Relaxed structures from a DFT study of In on Al's site at the intrinsic stacking fault on (111) in AlSb (F-43m)

They can include metastable forms, forms that only their symmetry keeps from distorting, and reference structures, such as a clean host or a free molecule. Many lattices were held, and may come from another functional. Learned potentials proposed many of the starting structures, and made any amorphous part.

A periodic cell with the fault and a point defect at one site (95 Al, 1 In and 96 Sb atoms), relaxed in r2SCAN:
192
Lattice="13.1117 -7.5701 0 0 15.1401 0 0 0 28.5801" pbc="T T T"
Sb 6.555 -3.784 2.66
Sb 10.926 -3.785 2.66
Sb 4.37 0.001 2.66
Sb 8.741 0 2.662
Sb 2.186 3.785 2.66
Sb 6.557 3.786 2.66
Sb 10.927 3.785 2.66
Sb 0 7.569 2.66
Sb 4.371 7.571 2.662
Sb 8.741 7.571 2.66
Sb 2.185 11.355 2.66
Sb 0 0.001 2.784
Al 8.74 -5.045 3.552
Al 2.201 -1.27 3.58
Al 6.556 -1.261 3.554
Al 10.927 -1.261 3.554
Al 0 2.543 3.579
Al 4.372 2.524 3.553
Al 8.742 2.524 3.554
Al 2.186 6.308 3.554
Al 6.556 6.309 3.554
Al 10.91 6.299 3.579
Al 0 10.093 3.553
Al 4.37 10.094 3.554
Sb 8.741 -5.046 6.229
Sb 6.556 -1.262 6.231
Sb 10.927 -1.26 6.23
Sb 4.371 2.524 6.229
Sb 8.74 2.524 6.23
Sb 2.185 6.31 6.23
Sb 6.555 6.308 6.23
Sb 0 10.094 6.229
Sb 4.372 10.094 6.231
Sb 2.196 -1.267 6.251
Sb 0 2.536 6.251
Sb 10.916 6.303 6.251
Al 10.925 -6.307 7.125
Al 4.379 -2.528 7.135
Al 8.742 -2.523 7.121
Al 2.187 1.263 7.125
Al 6.556 1.261 7.12
Al 10.926 1.263 7.12
Al 4.369 5.047 7.12
Al 8.733 5.042 7.135
Al 0 5.057 7.135
Al 2.186 8.833 7.12
Al 6.556 8.831 7.121
Al 0 12.616 7.125
Sb 10.925 -6.307 9.799
Sb 4.375 -2.525 9.806
Sb 8.741 -2.523 9.796
Sb 2.186 1.263 9.799
Sb 6.556 1.262 9.796
Sb 10.926 1.262 9.796
Sb 4.37 5.047 9.796
Sb 8.737 5.045 9.806
Sb 0 5.052 9.806
Sb 2.185 8.832 9.796
Sb 6.556 8.832 9.796
Sb 0 12.616 9.799
Al 6.56 -3.787 10.699
Al 10.926 -3.784 10.695
Al 0 0.001 10.694
Al 4.372 0.001 10.695
Al 8.741 0.001 10.692
Al 2.186 3.786 10.695
Al 6.552 3.783 10.698
Al 10.926 3.785 10.695
Al 0 7.575 10.698
Al 4.371 7.571 10.692
Al 8.74 7.571 10.695
Al 2.186 11.355 10.695
Sb 6.557 -3.786 13.383
Sb 10.925 -3.785 13.38
Sb 0 0 13.38
Sb 4.37 0.001 13.38
Sb 8.741 0 13.379
Sb 2.186 3.785 13.38
Sb 6.554 3.784 13.383
Sb 10.927 3.785 13.38
Sb 0 7.572 13.383
Sb 4.37 7.57 13.379
Sb 8.741 7.571 13.38
Sb 2.184 11.355 13.38
Al 10.926 -6.308 14.28
Al 4.37 -2.523 14.277
Al 8.741 -2.522 14.281
Al 2.185 1.262 14.28
Al 6.556 1.261 14.281
Al 10.925 1.262 14.281
Al -0.001 5.047 14.276
Al 4.369 5.048 14.281
Al 8.741 5.047 14.276
Al 2.186 8.832 14.281
Al 6.555 8.831 14.281
Al -0.001 12.617 14.28
Sb 10.927 -6.308 16.966
Sb 4.369 -2.522 16.961
Sb 8.741 -2.522 16.967
Sb 2.185 1.262 16.966
Sb 6.557 1.262 16.966
Sb 10.926 1.262 16.966
Sb 0 5.045 16.961
Sb 4.371 5.048 16.966
Sb 8.743 5.048 16.961
Sb 2.186 8.832 16.966
Sb 6.556 8.832 16.967
Sb 0 12.618 16.966
Al 6.553 -3.783 17.854
Al 10.927 -3.784 17.858
Al 0 0.001 17.86
Al 4.371 0 17.858
Al 8.742 0.001 17.861
Al 2.185 3.786 17.858
Al 6.559 3.787 17.854
Al 10.926 3.786 17.858
Al 0 7.567 17.854
Al 4.371 7.571 17.861
Al 8.742 7.57 17.858
Al 2.186 11.356 17.858
Sb 6.549 -3.78 20.527
Sb 10.926 -3.785 20.531
Sb 0 0.001 20.535
Sb 4.37 0.001 20.531
Sb 8.741 0 20.535
Sb 2.185 3.785 20.531
Sb 6.563 3.789 20.526
Sb 10.927 3.786 20.531
Sb 0 7.562 20.526
Sb 4.371 7.571 20.535
Sb 8.742 7.571 20.531
Sb 2.184 11.356 20.531
Al 8.734 -5.042 21.41
Al 2.186 -1.261 21.425
Al 6.554 -1.259 21.424
Al 10.926 -1.263 21.424
Al 0 2.524 21.425
Al 4.378 2.528 21.41
Al 8.743 2.524 21.424
Al 2.186 6.307 21.424
Al 6.558 6.31 21.424
Al 10.926 6.309 21.425
Al 0 10.085 21.41
Al 4.368 10.095 21.424
Sb 8.726 -5.038 24.081
Sb 2.185 -1.261 24.101
Sb 6.553 -1.259 24.1
Sb 10.926 -1.264 24.1
Sb 0 2.525 24.101
Sb 4.385 2.532 24.081
Sb 8.745 2.524 24.1
Sb 2.187 6.306 24.1
Sb 6.558 6.311 24.1
Sb 10.926 6.309 24.101
Sb 0 10.077 24.081
Sb 4.367 10.095 24.1
Al 10.91 -6.298 24.965
Al 4.37 -2.522 24.994
Al 8.738 -2.521 24.991
Al 2.202 1.272 24.965
Al 6.559 1.264 24.991
Al 10.927 1.258 24.991
Al 0.001 5.047 24.994
Al 4.374 5.049 24.991
Al 8.741 5.047 24.994
Al 2.185 8.828 24.991
Al 6.553 8.834 24.991
Al 0 12.598 24.965
Sb 10.825 -6.249 27.628
Sb 2.287 1.321 27.627
Sb -0.001 12.501 27.627
Sb 4.367 -2.521 27.67
Sb 8.726 -2.511 27.667
Sb 10.924 1.243 27.668
Sb 6.574 1.269 27.668
Sb 0 5.044 27.67
Sb 8.745 5.049 27.67
Sb 4.386 5.059 27.668
Sb 2.188 8.813 27.668
Sb 6.538 8.839 27.668
Al 6.551 -3.782 28.564
Al 10.91 -3.759 28.563
In 0 0.001 28.561
Al 4.401 0.002 28.563
Al 8.741 0.001 28.565
Al 2.202 3.811 28.563
Al 6.561 3.788 28.564
Al 10.913 3.758 28.563
Al 0 7.565 28.564
Al 4.371 7.571 28.565
Al 8.711 7.572 28.563
Al 2.199 11.329 28.563
